Relaxed structures from a DFT study of CH3C adsorbed on Ni/Si-terminated NiSi(111)

They can include metastable forms and reference structures, such as a clean host or a free molecule. Learned potentials proposed many of the starting structures, and made any amorphous part.

A slab (C2H3Ni42Si48), relaxed in rev-vdW-DF2 with the first 51 atoms held:
95
Lattice="12.2077 0 0 -3.6401 9.4845 0 0 0 25" pbc="T T F"
Si 10.925 0.632 6
Si 5.643 3.794 6
Si 0.36 6.955 6
Ni 10.224 2.833 6.214
Ni 4.942 5.995 6.214
Ni -0.341 9.156 6.214
Si 5.426 0.475 6.349
Si 0.144 3.637 6.349
Si 7.069 6.798 6.349
Si 1.746 1.488 6.425
Si 8.671 4.65 6.425
Si 3.389 7.811 6.425
Ni 3.874 2.291 6.56
Ni -1.409 5.453 6.56
Ni 5.516 8.614 6.56
Si 8.455 1.331 6.774
Si 3.172 4.492 6.774
Si -2.11 7.654 6.774
Ni 6.365 2.25 7.511
Ni 1.083 5.412 7.511
Ni 8.008 8.573 7.511
Ni -0.119 1.743 7.78
Ni 6.806 4.905 7.78
Ni 1.523 8.066 7.78
Si 9.998 2.662 8.517
Si 4.716 5.824 8.517
Si -0.567 8.985 8.517
Ni 2.372 1.702 8.731
Ni 9.297 4.863 8.731
Ni 4.015 8.025 8.731
Si 6.102 0.357 8.942
Si 4.499 2.505 8.866
Si 0.82 3.518 8.942
Si -0.783 5.667 8.866
Si 7.745 6.68 8.942
Si 6.142 8.828 8.866
Ni 8.229 1.16 9.077
Ni 2.947 4.321 9.077
Ni -2.336 7.483 9.077
Si 0.603 0.2 9.291
Si 7.528 3.361 9.291
Si 2.246 6.522 9.291
Ni 10.721 1.119 10.028
Ni 5.438 4.28 10.028
Ni 0.156 7.441 10.028
Ni 4.236 0.612 10.296
Ni -1.046 3.773 10.296
Ni 5.879 6.934 10.296
Si 2.147 1.531 11.033
Si 9.072 4.692 11.033
Si 3.789 7.854 11.033
Ni 6.743 0.543 11.215
Ni 8.358 6.882 11.22
Ni 1.426 3.73 11.304
Si 8.875 1.354 11.418
Si 5.223 2.358 11.449
Si 3.568 4.507 11.408
Si -1.712 7.645 11.417
Si -0.113 5.532 11.498
Si 6.809 8.693 11.504
Ni 0.383 0.007 11.582
Ni 7.321 3.171 11.576
Ni 2.027 6.34 11.573
Si -0.341 2.212 11.796
Si 6.613 5.394 11.803
Si 1.325 8.553 11.791
Ni -0.801 9.434 12.522
Ni 9.767 3.16 12.552
Ni 4.472 6.306 12.569
Ni 3.322 2.525 12.725
Ni -2.003 5.775 12.891
Ni 4.93 8.982 12.864
Si 6.537 0.338 13.625
Si 8.159 6.616 13.631
Ni 5.694 2.553 13.717
Si 1.384 3.447 13.721
Ni 0.496 5.702 13.712
Ni 7.346 8.867 13.745
Si 7.834 3.245 13.946
Si 4.171 4.342 13.944
Si 2.61 6.59 13.899
Si 0.925 0.018 13.952
Ni -0.448 1.895 14.015
Ni 6.368 5.056 14
Si -1.078 7.574 14.033
Ni 1.095 8.255 13.99
Si 9.517 1.291 14.053
Si 4.158 0.956 14.233
Si -1.07 4.076 14.202
Si 5.791 7.262 14.271
C 2.426 4.797 14.761
C 2.323 4.722 16.287
H 2.514 3.697 16.647
H 1.321 5.017 16.634
H 3.054 5.39 16.77

A slab (C2H3Ni42Si48), relaxed in rev-vdW-DF2 with the first 51 atoms held:
95
Lattice="12.2077 0 0 -3.6401 9.4845 0 0 0 25" pbc="T T F"
Si 10.925 0.632 6
Si 5.643 3.794 6
Si 0.36 6.955 6
Ni 10.224 2.833 6.214
Ni 4.942 5.995 6.214
Ni -0.341 9.156 6.214
Si 5.426 0.475 6.349
Si 0.144 3.637 6.349
Si 7.069 6.798 6.349
Si 1.746 1.488 6.425
Si 8.671 4.65 6.425
Si 3.389 7.811 6.425
Ni 3.874 2.291 6.56
Ni -1.409 5.453 6.56
Ni 5.516 8.614 6.56
Si 8.455 1.331 6.774
Si 3.172 4.492 6.774
Si -2.11 7.654 6.774
Ni 6.365 2.25 7.511
Ni 1.083 5.412 7.511
Ni 8.008 8.573 7.511
Ni -0.119 1.743 7.78
Ni 6.806 4.905 7.78
Ni 1.523 8.066 7.78
Si 9.998 2.662 8.517
Si 4.716 5.824 8.517
Si -0.567 8.985 8.517
Ni 2.372 1.702 8.731
Ni 9.297 4.863 8.731
Ni 4.015 8.025 8.731
Si 6.102 0.357 8.942
Si 4.499 2.505 8.866
Si 0.82 3.518 8.942
Si -0.783 5.667 8.866
Si 7.745 6.68 8.942
Si 6.142 8.828 8.866
Ni 8.229 1.16 9.077
Ni 2.947 4.321 9.077
Ni -2.336 7.483 9.077
Si 0.603 0.2 9.291
Si 7.528 3.361 9.291
Si 2.246 6.522 9.291
Ni 10.721 1.119 10.028
Ni 5.438 4.28 10.028
Ni 0.156 7.441 10.028
Ni 4.236 0.612 10.296
Ni -1.046 3.773 10.296
Ni 5.879 6.934 10.296
Si 2.147 1.531 11.033
Si 9.072 4.692 11.033
Si 3.789 7.854 11.033
Ni 6.716 0.559 11.22
Ni 1.461 3.704 11.215
Ni 8.351 6.891 11.305
Si 8.853 1.322 11.417
Si 3.592 4.515 11.418
Si -0.06 5.52 11.448
Si -1.714 7.668 11.409
Si 5.167 2.369 11.504
Si 6.812 8.694 11.497
Ni 0.384 0.017 11.573
Ni 7.309 3.168 11.582
Ni 2.038 6.332 11.576
Si -0.317 2.23 11.791
Si 6.584 5.373 11.795
Si 1.33 8.556 11.803
Ni 9.764 3.111 12.522
Ni 4.485 6.321 12.552
Ni -0.811 9.467 12.57
Ni -1.96 5.686 12.725
Ni 3.288 2.658 12.864
Ni 4.923 8.935 12.892
Si 6.517 0.291 13.631
Si 1.255 3.498 13.624
Ni 5.705 2.542 13.744
Ni 0.413 5.713 13.716
Si 8.309 6.603 13.72
Ni 7.423 8.86 13.711
Si 0.967 0.265 13.899
Si 2.552 6.407 13.945
Si -1.112 7.503 13.946
Si 9.489 1.25 14.033
Ni -0.547 1.93 13.99
Si 7.851 3.179 13.952
Ni 6.477 5.055 14.014
Ni 1.085 8.217 13.999
Si 4.235 4.452 14.052
Si -1.123 4.116 14.233
Si 5.854 7.236 14.202
Si 4.15 0.939 14.271
C -2.861 7.954 14.76
C -2.967 7.876 16.285
H 9.477 6.862 16.649
H 8.226 8.126 16.629
H -2.268 8.575 16.772

A slab (C2H3Ni42Si48), relaxed in rev-vdW-DF2 with the first 51 atoms held:
95
Lattice="12.2077 0 0 -3.6401 9.4845 0 0 0 25" pbc="T T F"
Si 10.925 0.632 6
Si 5.643 3.794 6
Si 0.36 6.955 6
Ni 10.224 2.833 6.214
Ni 4.942 5.995 6.214
Ni -0.341 9.156 6.214
Si 5.426 0.475 6.349
Si 0.144 3.637 6.349
Si 7.069 6.798 6.349
Si 1.746 1.488 6.425
Si 8.671 4.65 6.425
Si 3.389 7.811 6.425
Ni 3.874 2.291 6.56
Ni -1.409 5.453 6.56
Ni 5.516 8.614 6.56
Si 8.455 1.331 6.774
Si 3.172 4.492 6.774
Si -2.11 7.654 6.774
Ni 6.365 2.25 7.511
Ni 1.083 5.412 7.511
Ni 8.008 8.573 7.511
Ni -0.119 1.743 7.78
Ni 6.806 4.905 7.78
Ni 1.523 8.066 7.78
Si 9.998 2.662 8.517
Si 4.716 5.824 8.517
Si -0.567 8.985 8.517
Ni 2.372 1.702 8.731
Ni 9.297 4.863 8.731
Ni 4.015 8.025 8.731
Si 6.102 0.357 8.942
Si 4.499 2.505 8.866
Si 0.82 3.518 8.942
Si -0.783 5.667 8.866
Si 7.745 6.68 8.942
Si 6.142 8.828 8.866
Ni 8.229 1.16 9.077
Ni 2.947 4.321 9.077
Ni -2.336 7.483 9.077
Si 0.603 0.2 9.291
Si 7.528 3.361 9.291
Si 2.246 6.522 9.291
Ni 10.721 1.119 10.028
Ni 5.438 4.28 10.028
Ni 0.156 7.441 10.028
Ni 4.236 0.612 10.296
Ni -1.046 3.773 10.296
Ni 5.879 6.934 10.296
Si 2.147 1.531 11.033
Si 9.072 4.692 11.033
Si 3.789 7.854 11.033
Ni 1.442 3.722 11.211
Ni 8.361 6.878 11.239
Ni 6.711 0.569 11.28
Si 8.861 1.342 11.412
Si 3.577 4.522 11.409
Si -1.701 7.668 11.412
Si 6.827 8.705 11.441
Si 5.148 2.381 11.485
Si -0.112 5.528 11.501
Ni 0.402 0.011 11.572
Ni 7.303 3.15 11.558
Ni 2.02 6.328 11.57
Si -0.306 2.233 11.794
Si 6.589 5.373 11.808
Si 1.317 8.532 11.788
Ni -0.775 9.479 12.536
Ni 9.722 3.126 12.647
Ni 4.457 6.311 12.566
Ni 4.958 8.89 12.802
Ni 3.255 2.639 12.85
Ni -2 5.776 12.857
Si 6.481 0.39 13.643
Si 1.25 3.509 13.611
Si 8.204 6.59 13.635
Ni 7.443 8.842 13.643
Ni 5.702 2.638 13.689
Ni 0.42 5.742 13.735
Si 7.823 3.546 13.84
Si 0.978 0.101 13.939
Si 2.547 6.47 13.943
Si 9.587 1.173 13.972
Ni -0.485 1.895 13.998
Si 4.116 4.443 14.042
Ni 6.3 5.134 14.026
Si -1.078 7.602 14.025
Ni 1.123 8.27 13.992
Si 5.875 7.309 14.198
Si 4.137 0.991 14.273
Si -1.08 4.11 14.296
C 8.025 0.429 14.66
C 4.357 9.389 16.082
H 3.716 8.496 16.182
H 5.36 9.149 16.471
H 7.57 0.681 16.742

A slab (C2H3Ni42Si48), relaxed in rev-vdW-DF2 with the first 51 atoms held:
95
Lattice="12.2077 0 0 -3.6401 9.4845 0 0 0 25" pbc="T T F"
Si 10.925 0.632 6
Si 5.643 3.794 6
Si 0.36 6.955 6
Ni 10.224 2.833 6.214
Ni 4.942 5.995 6.214
Ni -0.341 9.156 6.214
Si 5.426 0.475 6.349
Si 0.144 3.637 6.349
Si 7.069 6.798 6.349
Si 1.746 1.488 6.425
Si 8.671 4.65 6.425
Si 3.389 7.811 6.425
Ni 3.874 2.291 6.56
Ni -1.409 5.453 6.56
Ni 5.516 8.614 6.56
Si 8.455 1.331 6.774
Si 3.172 4.492 6.774
Si -2.11 7.654 6.774
Ni 6.365 2.25 7.511
Ni 1.083 5.412 7.511
Ni 8.008 8.573 7.511
Ni -0.119 1.743 7.78
Ni 6.806 4.905 7.78
Ni 1.523 8.066 7.78
Si 9.998 2.662 8.517
Si 4.716 5.824 8.517
Si -0.567 8.985 8.517
Ni 2.372 1.702 8.731
Ni 9.297 4.863 8.731
Ni 4.015 8.025 8.731
Si 6.102 0.357 8.942
Si 4.499 2.505 8.866
Si 0.82 3.518 8.942
Si -0.783 5.667 8.866
Si 7.745 6.68 8.942
Si 6.142 8.828 8.866
Ni 8.229 1.16 9.077
Ni 2.947 4.321 9.077
Ni -2.336 7.483 9.077
Si 0.603 0.2 9.291
Si 7.528 3.361 9.291
Si 2.246 6.522 9.291
Ni 10.721 1.119 10.028
Ni 5.438 4.28 10.028
Ni 0.156 7.441 10.028
Ni 4.236 0.612 10.296
Ni -1.046 3.773 10.296
Ni 5.879 6.934 10.296
Si 2.147 1.531 11.033
Si 9.072 4.692 11.033
Si 3.789 7.854 11.033
Ni 6.719 0.54 11.237
Ni 1.421 3.713 11.238
Ni 8.367 6.895 11.242
Si 8.862 1.309 11.426
Si 3.544 4.433 11.4
Si -1.701 7.66 11.424
Si 5.171 2.349 11.496
Si -0.101 5.529 11.497
Si 6.814 8.683 11.521
Ni 7.326 3.146 11.579
Ni 2.037 6.325 11.582
Ni -3.268 9.48 11.588
Si 6.664 5.377 11.728
Si -0.305 2.22 11.8
Si 1.289 8.55 11.786
Ni 4.522 6.205 12.329
Ni 9.792 3.106 12.531
Ni -0.837 9.457 12.573
Ni 3.315 2.65 12.933
Ni -1.976 5.755 12.864
Ni 4.909 8.864 12.86
Si 6.528 0.214 13.627
Ni 5.75 2.472 13.732
Si 1.306 3.425 13.68
Ni 0.541 5.68 13.719
Si 8.2 6.614 13.677
Ni 7.238 8.704 13.848
Ni 6.669 4.89 13.873
Si 2.687 6.617 13.928
Si 9.53 1.163 14.013
Ni -0.491 1.812 13.983
Si 7.909 2.974 13.973
Si 4.432 4.45 13.986
Ni 1.082 8.214 13.979
Si -2.808 9.403 13.965
Si -1.084 7.524 14.053
Si -1.018 4.053 14.192
Si 5.531 6.983 14.236
Si 4.177 0.919 14.25
C 4.041 5.984 15.158
C 3.783 5.884 16.647
H 2.887 5.274 16.851
H 3.617 6.878 17.091
H 4.635 5.415 17.166
